Relaxed structures: P4/nmm ThOSe(001) on P-4m2 InGaP2(001) [zincblende (100)]

2 cells of ThOSe(001) on 2 of InGaP2(001), with [1-10] along [110]; the film is strained by −1.1% and −1.1% in the plane and +1.5% along its normal. The learned potential PET-MAD placed the film on the substrate, for up to three pairs of terminations. DFT then relaxed up to 6 Å on each side of the interface, with the rest of the substrate held and the rest of the film rigid, and the same atoms of each slab alone.

The strained slab of P4/nmm ThOSe(001) alone (16 O, 16 Se and 16 Th atoms), relaxed in r2SCAN+rVV10:
48
Lattice="3.9847 3.9847 0 -3.9847 3.9847 0 0 0 40.32" pbc="T T F"
Se -1.985 3.984 6.79
Se 2 3.984 6.79
Th 0.006 1.992 8.122
Th 0.006 5.976 8.122
O -1.984 1.991 9.457
O -3.978 3.984 9.457
O 0.007 3.984 9.457
O -1.984 5.976 9.457
Th -1.985 3.984 10.798
Th 1.999 3.984 10.798
Se 0.007 1.991 12.037
Se 0.007 5.976 12.037
Se -1.985 3.984 13.998
Se 1.999 3.984 13.998
Th 0.007 1.992 15.245
Th 0.007 5.976 15.245
O -1.986 1.991 16.592
O -3.978 3.984 16.59
O 0.007 3.984 16.59
O -1.986 5.976 16.592
Th -1.986 3.984 17.936
Th 1.999 3.984 17.936
Se 0.007 1.991 19.181
Se 0.007 5.976 19.181
Se -1.985 3.984 21.142
Se 1.999 3.984 21.142
Th 0.007 1.992 22.389
Th 0.007 5.976 22.389
O -1.986 1.991 23.736
O -3.978 3.984 23.734
O 0.007 3.984 23.734
O -1.986 5.976 23.736
Th -1.986 3.984 25.08
Th 1.999 3.984 25.08
Se 0.007 1.991 26.326
Se 0.007 5.976 26.326
Se -1.985 3.984 28.286
Se 1.999 3.984 28.286
Th 0.005 1.992 29.507
Th 0.005 5.977 29.507
O -1.982 1.992 30.853
O -3.975 3.986 30.852
O 0.009 3.986 30.852
O -1.982 5.977 30.853
Th -1.988 3.985 32.166
Th 1.997 3.985 32.166
Se 0.004 1.995 33.465
Se 0.004 5.98 33.465

The interface (8 Ga, 8 In, 16 O, 16 P, 16 Se and 16 Th atoms), relaxed in r2SCAN+rVV10:
80
Lattice="3.9847 3.9847 0 -3.9847 3.9847 0 0 0 64" pbc="T T F"
In -0.005 0.008 7.316
P -0.003 2.363 7.652
P -0.003 5.621 7.653
Ga 1.988 1.993 9.044
Ga 1.987 5.978 9.043
P -2.006 3.985 10.376
P 2.007 3.985 10.376
In 0 0 11.923
In 0 3.985 11.923
P 0 1.992 13.471
P 0 5.977 13.471
Ga -1.992 1.992 14.777
Ga 1.992 1.992 14.777
P -1.992 3.985 16.084
P 1.992 3.985 16.084
In 0 0 17.632
In 0 3.985 17.632
P 0 1.992 19.18
P 0 5.977 19.18
Ga -1.992 1.992 20.486
Ga 1.992 1.992 20.486
P -1.992 3.985 21.793
P 1.992 3.985 21.793
In 0 0 23.341
In 0 3.985 23.341
P 0.001 2.011 24.894
P 0.001 5.958 24.894
Ga -1.991 1.994 26.231
Ga 1.994 1.994 26.231
P -2.363 3.987 27.597
P 2.364 3.987 27.597
In 0.001 3.986 27.98
Se 0.002 2.008 30.054
Se 0.002 5.961 30.054
Th -1.99 3.985 31.3
Th 1.994 3.984 31.299
O -1.99 1.992 32.641
O -3.983 3.984 32.621
O -1.99 5.977 32.641
O 0.002 3.984 32.655
Th 0.002 1.995 33.983
Th 0.002 5.974 33.983
Se -1.99 3.984 35.221
Se 1.995 3.984 35.221
Se 0.002 1.992 37.181
Se 0.002 5.977 37.181
Th -1.99 3.985 38.428
Th 1.994 3.985 38.428
O -1.99 1.992 39.773
O -3.982 3.984 39.775
O 0.002 3.984 39.775
O -1.99 5.977 39.773
Th 0.002 1.992 41.119
Th 0.002 5.977 41.119
Se -1.99 3.984 42.365
Se 1.995 3.984 42.365
Se 0.002 1.992 44.325
Se 0.002 5.977 44.325
Th -1.99 3.985 45.572
Th 1.994 3.985 45.572
O -1.99 1.992 46.917
O -3.982 3.984 46.919
O 0.002 3.984 46.919
O -1.99 5.977 46.917
Th 0.002 1.992 48.263
Th 0.002 5.977 48.263
Se -1.99 3.984 49.509
Se 1.995 3.984 49.509
Se 0.002 1.992 51.469
Se 0.002 5.977 51.469
Th -1.992 3.985 52.691
Th 1.993 3.985 52.691
O -1.987 1.994 54.035
O -3.979 3.985 54.037
O 0.006 3.985 54.037
O -1.987 5.979 54.035
Th 0 1.993 55.35
Th 0 5.977 55.35
Se -1.993 3.988 56.648
Se 1.992 3.988 56.648
